Relaxed structures from a DFT study of cyclo[CH(SiCl)CHCHCHCH] adsorbed on Si-terminated NbSi2(10-12)

They can include metastable forms and reference structures, such as a clean host or a free molecule. Learned potentials proposed many of the starting structures, and made any amorphous part.

A slab (C5ClH5Nb27Si61), relaxed in rev-vdW-DF2 with the first 45 atoms held:
99
Lattice="14.3393 0 0 -4.658 10.7008 0 0 0 25" pbc="T T F"
Si 10.837 1.617 6
Si 6.56 2.243 6.037
Si -0.275 5.184 6
Si 9.787 5.81 6.037
Si 2.952 8.751 6
Si -1.325 9.377 6.037
Si 13.782 0.504 6.487
Si 2.67 4.071 6.487
Si 5.897 7.638 6.487
Nb 8.364 0.541 6.881
Si 4.105 1.081 6.863
Nb 11.592 4.108 6.881
Si 7.332 4.648 6.863
Nb 0.479 7.674 6.881
Si 10.559 8.215 6.863
Nb 0.284 2.986 7.313
Nb 3.511 6.553 7.313
Nb 6.738 10.12 7.313
Nb 1.702 0.082 7.744
Nb 4.929 3.648 7.744
Nb 8.156 7.215 7.744
Si 9.119 3.031 7.763
Si -1.993 6.598 7.763
Si 1.234 10.165 7.763
Si 12.238 1.901 8.138
Si 1.126 5.468 8.138
Si 4.353 9.035 8.138
Si 6.803 2.023 8.588
Si 2.526 2.649 8.626
Si 10.03 5.59 8.588
Si 5.753 6.216 8.626
Si -1.082 9.157 8.588
Si 8.981 9.783 8.626
Si 9.748 0.911 9.076
Si -1.364 4.478 9.076
Si 1.863 8.045 9.076
Nb 4.331 0.947 9.47
Si 0.071 1.487 9.451
Nb 7.558 4.514 9.47
Si 3.298 5.054 9.451
Nb 10.785 8.081 9.47
Si 6.525 8.621 9.451
Nb 10.589 3.393 9.901
Nb -0.523 6.96 9.901
Nb 2.704 10.526 9.901
Si 5.065 3.423 10.323
Nb 0.886 4.06 10.321
Si 8.292 6.985 10.317
Nb 4.116 7.635 10.325
Si -2.783 10.582 10.329
Nb 12.008 0.496 10.385
Si 8.185 2.303 10.671
Si 11.437 5.877 10.738
Si 0.349 9.436 10.72
Si 9.303 9.576 11.038
Si 5.967 5.999 11.218
Si 1.724 6.627 11.171
Si 2.73 2.433 11.264
Si 12.855 3.147 11.263
Si 4.98 10.228 11.253
Si -2.152 8.463 11.633
Si 5.675 1.346 11.706
Si 8.943 4.936 11.736
Nb 0.314 1.357 12.03
Nb 3.54 4.945 12.042
Nb 6.767 8.465 12.033
Si 10.333 1.923 12.068
Si -0.67 5.463 12.188
Si 2.59 9.02 12.232
Nb 3.359 0.202 12.425
Nb 6.571 3.791 12.401
Nb 9.768 7.399 12.418
Nb 7.931 0.905 12.843
Nb 0.061 8.005 12.868
Si 1.185 3.749 12.965
Nb 11.189 4.458 12.952
Si 4.393 7.328 12.956
Si 4.191 2.634 13.239
Si 7.341 6.179 13.246
Si 8.481 10.042 13.183
Si 12.36 1.793 13.251
Si -3.462 9.693 13.363
Si 8.8 3.195 13.592
Si 1.697 6.155 13.562
Si -2.261 6.951 13.556
Si 4.975 9.612 13.617
Si 1.027 10.413 13.579
Si 9.255 0.759 15.045
C 12.035 2.1 15.127
C 12.382 3.571 15.143
H -0.931 3.936 15.212
C 10.03 3.521 15.254
C 11.252 4.363 15.322
C 10.551 2.086 15.591
H 11.247 5.384 15.697
H 12.69 1.485 15.764
H 9.226 3.893 15.909
H 10.563 2.02 16.695
Cl 8.44 0.106 16.871

A slab (C5ClH5Nb27Si61), relaxed in rev-vdW-DF2 with the first 45 atoms held:
99
Lattice="14.3393 0 0 -4.658 10.7008 0 0 0 25" pbc="T T F"
Si 10.837 1.617 6
Si 6.56 2.243 6.037
Si -0.275 5.184 6
Si 9.787 5.81 6.037
Si 2.952 8.751 6
Si -1.325 9.377 6.037
Si 13.782 0.504 6.487
Si 2.67 4.071 6.487
Si 5.897 7.638 6.487
Nb 8.364 0.541 6.881
Si 4.105 1.081 6.863
Nb 11.592 4.108 6.881
Si 7.332 4.648 6.863
Nb 0.479 7.674 6.881
Si 10.559 8.215 6.863
Nb 0.284 2.986 7.313
Nb 3.511 6.553 7.313
Nb 6.738 10.12 7.313
Nb 1.702 0.082 7.744
Nb 4.929 3.648 7.744
Nb 8.156 7.215 7.744
Si 9.119 3.031 7.763
Si -1.993 6.598 7.763
Si 1.234 10.165 7.763
Si 12.238 1.901 8.138
Si 1.126 5.468 8.138
Si 4.353 9.035 8.138
Si 6.803 2.023 8.588
Si 2.526 2.649 8.626
Si 10.03 5.59 8.588
Si 5.753 6.216 8.626
Si -1.082 9.157 8.588
Si 8.981 9.783 8.626
Si 9.748 0.911 9.076
Si -1.364 4.478 9.076
Si 1.863 8.045 9.076
Nb 4.331 0.947 9.47
Si 0.071 1.487 9.451
Nb 7.558 4.514 9.47
Si 3.298 5.054 9.451
Nb 10.785 8.081 9.47
Si 6.525 8.621 9.451
Nb 10.589 3.393 9.901
Nb -0.523 6.96 9.901
Nb 2.704 10.526 9.901
Nb 11.996 0.494 10.314
Si 5.087 3.412 10.315
Si 8.302 7.003 10.319
Nb 4.12 7.631 10.334
Si -2.812 10.543 10.329
Nb 0.898 4.075 10.402
Si 8.217 2.321 10.697
Si 11.409 5.875 10.7
Si 0.332 9.406 10.73
Si 2.788 2.388 11.143
Si 12.848 3.071 11.206
Si 5.966 5.982 11.22
Si 1.76 6.669 11.15
Si 4.963 10.243 11.17
Si 9.156 9.553 11.263
Si 5.73 1.298 11.738
Si 8.931 4.919 11.671
Si -2.172 8.451 11.733
Nb 3.561 4.912 12.005
Nb 0.29 1.348 12.052
Si -0.818 5.458 12.09
Nb 6.717 8.498 12.058
Si 10.429 1.913 12.213
Si 2.556 9.098 12.15
Nb 3.332 0.199 12.427
Nb 6.57 3.778 12.394
Nb 9.804 7.334 12.405
Si 12.196 0.239 12.949
Nb 7.984 0.946 12.864
Nb 11.168 4.456 12.873
Nb 0.145 7.945 12.884
Si 4.322 7.326 12.969
Si 1.639 3.298 13.157
Si 7.4 6.196 13.205
Si -3.698 9.754 13.211
Si 4.136 2.648 13.259
Si 1.292 5.607 13.252
Si 12.756 2.57 13.595
Si 8.883 3.417 13.565
Si -2.208 6.854 13.626
Si 4.912 9.643 13.593
Si 0.903 10.307 13.685
Si 2.386 7.742 14.538
C 8.728 0.669 15.358
C 7.394 1.008 15.359
C 4.273 9.871 15.407
C 1.849 10.506 15.4
H 9.555 1.374 15.473
H 7.01 2.021 15.473
C 2.827 9.312 15.603
Cl 2.666 6.241 16.065
H 4.975 9.531 16.183
H 1.082 10.563 16.191
H 2.733 8.956 16.642

A slab (C5ClH5Nb27Si61), relaxed in rev-vdW-DF2 with the first 45 atoms held:
99
Lattice="14.3393 0 0 -4.658 10.7008 0 0 0 25" pbc="T T F"
Si 10.837 1.617 6
Si 6.56 2.243 6.037
Si -0.275 5.184 6
Si 9.787 5.81 6.037
Si 2.952 8.751 6
Si -1.325 9.377 6.037
Si 13.782 0.504 6.487
Si 2.67 4.071 6.487
Si 5.897 7.638 6.487
Nb 8.364 0.541 6.881
Si 4.105 1.081 6.863
Nb 11.592 4.108 6.881
Si 7.332 4.648 6.863
Nb 0.479 7.674 6.881
Si 10.559 8.215 6.863
Nb 0.284 2.986 7.313
Nb 3.511 6.553 7.313
Nb 6.738 10.12 7.313
Nb 1.702 0.082 7.744
Nb 4.929 3.648 7.744
Nb 8.156 7.215 7.744
Si 9.119 3.031 7.763
Si -1.993 6.598 7.763
Si 1.234 10.165 7.763
Si 12.238 1.901 8.138
Si 1.126 5.468 8.138
Si 4.353 9.035 8.138
Si 6.803 2.023 8.588
Si 2.526 2.649 8.626
Si 10.03 5.59 8.588
Si 5.753 6.216 8.626
Si -1.082 9.157 8.588
Si 8.981 9.783 8.626
Si 9.748 0.911 9.076
Si -1.364 4.478 9.076
Si 1.863 8.045 9.076
Nb 4.331 0.947 9.47
Si 0.071 1.487 9.451
Nb 7.558 4.514 9.47
Si 3.298 5.054 9.451
Nb 10.785 8.081 9.47
Si 6.525 8.621 9.451
Nb 10.589 3.393 9.901
Nb -0.523 6.96 9.901
Nb 2.704 10.526 9.901
Nb 12.009 0.488 10.298
Si 5.088 3.434 10.316
Nb 0.887 4.064 10.307
Si 8.321 7.012 10.316
Nb 4.133 7.62 10.307
Si -2.802 10.557 10.316
Si 8.219 2.305 10.707
Si 11.461 5.865 10.698
Si 0.334 9.435 10.71
Si 4.969 10.178 11.126
Si 2.701 2.413 11.194
Si 12.841 3.065 11.174
Si 1.716 6.638 11.184
Si 9.181 9.571 11.252
Si 5.952 6.002 11.37
Si 5.715 1.333 11.685
Si -2.158 8.468 11.713
Si 8.907 4.889 11.752
Nb 0.307 1.379 12.04
Nb 3.511 4.947 12.02
Nb 6.777 8.516 12.045
Si 10.478 1.916 12.193
Si -0.643 5.471 12.215
Si 2.564 9.026 12.214
Nb 3.359 0.209 12.399
Nb 6.501 3.739 12.436
Nb 9.854 7.341 12.368
Nb 11.208 4.459 12.831
Si 12.261 0.256 12.93
Nb 7.995 0.894 12.874
Si 1.155 3.787 12.947
Si 4.318 7.381 12.937
Nb 0.09 8.018 12.874
Si 4.088 2.63 13.153
Si -3.685 9.77 13.202
Si 7.61 6.298 13.284
Si 5.002 9.767 13.51
Si 12.836 2.631 13.579
Si 8.873 3.312 13.631
Si 1.652 6.131 13.585
Si -2.186 6.846 13.595
Si 1.015 10.423 13.563
H 5.15 5.428 14.769
C 6.041 4.853 15.02
C 7.425 5.439 15.024
Si 7.638 1.384 15.266
C 8.307 4.177 15.319
C 6.01 3.602 15.552
H 5.097 3.033 15.742
H 7.54 6.204 15.818
H 9.184 4.413 15.936
C 7.362 3.145 15.995
Cl 7.568 0.099 16.923
H 7.438 3.115 17.098

A slab (C5ClH5Nb27Si61), relaxed in rev-vdW-DF2 with the first 45 atoms held:
99
Lattice="14.3393 0 0 -4.658 10.7008 0 0 0 25" pbc="T T F"
Si 10.837 1.617 6
Si 6.56 2.243 6.037
Si -0.275 5.184 6
Si 9.787 5.81 6.037
Si 2.952 8.751 6
Si -1.325 9.377 6.037
Si 13.782 0.504 6.487
Si 2.67 4.071 6.487
Si 5.897 7.638 6.487
Nb 8.364 0.541 6.881
Si 4.105 1.081 6.863
Nb 11.592 4.108 6.881
Si 7.332 4.648 6.863
Nb 0.479 7.674 6.881
Si 10.559 8.215 6.863
Nb 0.284 2.986 7.313
Nb 3.511 6.553 7.313
Nb 6.738 10.12 7.313
Nb 1.702 0.082 7.744
Nb 4.929 3.648 7.744
Nb 8.156 7.215 7.744
Si 9.119 3.031 7.763
Si -1.993 6.598 7.763
Si 1.234 10.165 7.763
Si 12.238 1.901 8.138
Si 1.126 5.468 8.138
Si 4.353 9.035 8.138
Si 6.803 2.023 8.588
Si 2.526 2.649 8.626
Si 10.03 5.59 8.588
Si 5.753 6.216 8.626
Si -1.082 9.157 8.588
Si 8.981 9.783 8.626
Si 9.748 0.911 9.076
Si -1.364 4.478 9.076
Si 1.863 8.045 9.076
Nb 4.331 0.947 9.47
Si 0.071 1.487 9.451
Nb 7.558 4.514 9.47
Si 3.298 5.054 9.451
Nb 10.785 8.081 9.47
Si 6.525 8.621 9.451
Nb 10.589 3.393 9.901
Nb -0.523 6.96 9.901
Nb 2.704 10.526 9.901
Nb 11.992 0.484 10.306
Si 5.087 3.42 10.315
Si 8.317 6.988 10.315
Nb 4.117 7.631 10.291
Nb 0.898 4.045 10.378
Si -2.771 10.569 10.382
Si 8.214 2.304 10.702
Si 11.457 5.883 10.716
Si 0.331 9.44 10.722
Si 1.716 6.592 11.128
Si 2.77 2.413 11.213
Si 12.847 3.091 11.192
Si 5.948 6.005 11.236
Si 9.253 9.593 11.161
Si 4.954 10.182 11.154
Si 5.682 1.322 11.736
Si 8.938 4.89 11.705
Si -2.196 8.473 11.723
Nb 0.285 1.378 11.96
Nb 3.546 4.951 12.04
Nb 6.79 8.518 12.075
Si 10.398 1.916 12.176
Si 2.598 9.032 12.19
Si -0.653 5.445 12.267
Nb 6.579 3.772 12.394
Nb 9.782 7.315 12.401
Nb 3.381 0.243 12.517
Nb 11.195 4.446 12.823
Si 12.213 0.277 12.921
Nb 7.974 0.894 12.854
Si 4.421 7.437 12.912
Nb 0.093 8.039 12.859
Si 1.241 3.852 13.145
Si 4.188 2.691 13.221
Si 7.409 6.169 13.196
Si 2.006 6.483 13.518
Si 8.905 3.303 13.603
Si -2.191 6.84 13.595
Si 9.49 9.617 13.595
Si 5.027 9.858 13.567
Si 1.115 10.396 13.608
Si 12.774 2.478 13.685
Si 1.11 0.837 14.296
Cl -1.919 10.408 15.147
C 1.172 3.578 15.165
C 0.608 2.185 15.545
H 2.225 3.724 15.451
C -0.914 2.467 15.56
C 0.194 4.512 15.808
C -0.979 3.889 16.03
H 0.4 5.567 15.991
H 12.828 1.74 16.13
H -1.887 4.354 16.415
H 0.947 1.93 16.568

A slab (C5ClH5Nb27Si61), relaxed in rev-vdW-DF2 with the first 45 atoms held:
99
Lattice="14.3393 0 0 -4.658 10.7008 0 0 0 25" pbc="T T F"
Si 10.837 1.617 6
Si 6.56 2.243 6.037
Si -0.275 5.184 6
Si 9.787 5.81 6.037
Si 2.952 8.751 6
Si -1.325 9.377 6.037
Si 13.782 0.504 6.487
Si 2.67 4.071 6.487
Si 5.897 7.638 6.487
Nb 8.364 0.541 6.881
Si 4.105 1.081 6.863
Nb 11.592 4.108 6.881
Si 7.332 4.648 6.863
Nb 0.479 7.674 6.881
Si 10.559 8.215 6.863
Nb 0.284 2.986 7.313
Nb 3.511 6.553 7.313
Nb 6.738 10.12 7.313
Nb 1.702 0.082 7.744
Nb 4.929 3.648 7.744
Nb 8.156 7.215 7.744
Si 9.119 3.031 7.763
Si -1.993 6.598 7.763
Si 1.234 10.165 7.763
Si 12.238 1.901 8.138
Si 1.126 5.468 8.138
Si 4.353 9.035 8.138
Si 6.803 2.023 8.588
Si 2.526 2.649 8.626
Si 10.03 5.59 8.588
Si 5.753 6.216 8.626
Si -1.082 9.157 8.588
Si 8.981 9.783 8.626
Si 9.748 0.911 9.076
Si -1.364 4.478 9.076
Si 1.863 8.045 9.076
Nb 4.331 0.947 9.47
Si 0.071 1.487 9.451
Nb 7.558 4.514 9.47
Si 3.298 5.054 9.451
Nb 10.785 8.081 9.47
Si 6.525 8.621 9.451
Nb 10.589 3.393 9.901
Nb -0.523 6.96 9.901
Nb 2.704 10.526 9.901
Nb 12.007 0.49 10.309
Si 5.074 3.425 10.325
Nb 0.889 4.061 10.309
Si 8.315 7.018 10.305
Nb 4.128 7.62 10.313
Si -2.796 10.565 10.319
Si 8.229 2.279 10.692
Si 11.452 5.873 10.722
Si 0.33 9.44 10.71
Si 2.729 2.432 11.247
Si 12.832 3.066 11.162
Si 1.719 6.631 11.178
Si 4.945 10.199 11.185
Si 5.974 5.983 11.277
Si 9.182 9.579 11.251
Si 5.704 1.322 11.712
Si 8.915 4.947 11.709
Si -2.172 8.474 11.705
Nb 0.311 1.389 12.033
Nb 3.526 4.95 12.037
Nb 6.761 8.535 12.022
Si 10.485 1.875 12.175
Si -0.666 5.469 12.201
Si 2.557 9.011 12.196
Nb 3.36 0.21 12.41
Nb 6.585 3.743 12.45
Nb 9.824 7.357 12.386
Nb 7.964 0.837 12.85
Si 1.144 3.81 12.944
Nb 11.174 4.457 12.88
Nb 0.072 8.012 12.863
Si 12.291 0.226 12.96
Si 4.376 7.319 12.96
Si 4.19 2.64 13.221
Si 7.462 6.369 13.243
Si -3.689 9.781 13.208
Si 12.873 2.643 13.549
Si 8.881 3.176 13.457
Si 1.698 6.172 13.58
Si -2.199 6.882 13.608
Si 4.849 9.633 13.573
Si 1.034 10.415 13.603
Si 6.855 4.726 14.828
C 9.634 3.863 15.199
H 10.609 4.416 15.189
H 10.377 1.731 15.313
C 9.627 2.461 15.621
C 8.495 4.519 15.973
Cl 5.418 5.432 16.206
H 8.705 5.504 16.41
C 8.617 2.255 16.586
C 7.988 3.453 16.852
H 8.368 1.291 17.027
H 7.162 3.595 17.546

A slab (C5ClH5Nb27Si61), relaxed in rev-vdW-DF2 with the first 45 atoms held:
99
Lattice="14.3393 0 0 -4.658 10.7008 0 0 0 25" pbc="T T F"
Si 10.837 1.617 6
Si 6.56 2.243 6.037
Si -0.275 5.184 6
Si 9.787 5.81 6.037
Si 2.952 8.751 6
Si -1.325 9.377 6.037
Si 13.782 0.504 6.487
Si 2.67 4.071 6.487
Si 5.897 7.638 6.487
Nb 8.364 0.541 6.881
Si 4.105 1.081 6.863
Nb 11.592 4.108 6.881
Si 7.332 4.648 6.863
Nb 0.479 7.674 6.881
Si 10.559 8.215 6.863
Nb 0.284 2.986 7.313
Nb 3.511 6.553 7.313
Nb 6.738 10.12 7.313
Nb 1.702 0.082 7.744
Nb 4.929 3.648 7.744
Nb 8.156 7.215 7.744
Si 9.119 3.031 7.763
Si -1.993 6.598 7.763
Si 1.234 10.165 7.763
Si 12.238 1.901 8.138
Si 1.126 5.468 8.138
Si 4.353 9.035 8.138
Si 6.803 2.023 8.588
Si 2.526 2.649 8.626
Si 10.03 5.59 8.588
Si 5.753 6.216 8.626
Si -1.082 9.157 8.588
Si 8.981 9.783 8.626
Si 9.748 0.911 9.076
Si -1.364 4.478 9.076
Si 1.863 8.045 9.076
Nb 4.331 0.947 9.47
Si 0.071 1.487 9.451
Nb 7.558 4.514 9.47
Si 3.298 5.054 9.451
Nb 10.785 8.081 9.47
Si 6.525 8.621 9.451
Nb 10.589 3.393 9.901
Nb -0.523 6.96 9.901
Nb 2.704 10.526 9.901
Nb 12.012 0.5 10.308
Si 5.089 3.419 10.3
Nb 0.888 4.055 10.301
Si 8.325 7.012 10.341
Nb 4.116 7.626 10.346
Si -2.787 10.561 10.325
Si 8.232 2.299 10.699
Si 11.458 5.856 10.708
Si 0.348 9.433 10.712
Si 4.942 10.203 11.149
Si 12.822 3.072 11.183
Si 1.727 6.626 11.153
Si 9.205 9.565 11.172
Si 2.713 2.423 11.267
Si 5.95 6.025 11.3
Si 5.709 1.312 11.705
Si 8.935 4.89 11.724
Si -2.146 8.424 11.691
Nb 0.283 1.387 12.033
Nb 3.535 4.935 12.015
Nb 6.789 8.591 12.028
Si 10.44 1.929 12.213
Si -0.651 5.465 12.22
Nb 6.576 3.743 12.343
Si 2.603 9.017 12.268
Nb 3.369 0.192 12.415
Nb 9.791 7.365 12.473
Nb 7.975 0.893 12.847
Si 12.215 0.309 12.933
Si 1.144 3.815 12.935
Nb 11.179 4.468 12.874
Nb 0.087 8.012 12.863
Si 4.553 7.347 13.079
Si -3.629 9.807 13.113
Si 4.225 2.65 13.196
Si 7.414 6.241 13.255
Si 1.783 6.202 13.539
Si 12.814 2.637 13.593
Si 8.895 3.289 13.607
Si -2.175 6.866 13.611
Si 5.089 9.891 13.569
Si 1.043 10.421 13.597
Si 8.398 8.586 14.325
C 6.62 6.451 15.019
C 5.11 6.781 14.954
H 4.447 5.944 15.212
H 6.796 5.541 15.614
C 7.288 7.687 15.665
Cl 9.106 10.143 15.706
C 4.955 7.997 15.785
H 3.983 8.423 16.043
C 6.155 8.523 16.143
H 7.996 7.433 16.473
H 6.291 9.435 16.725
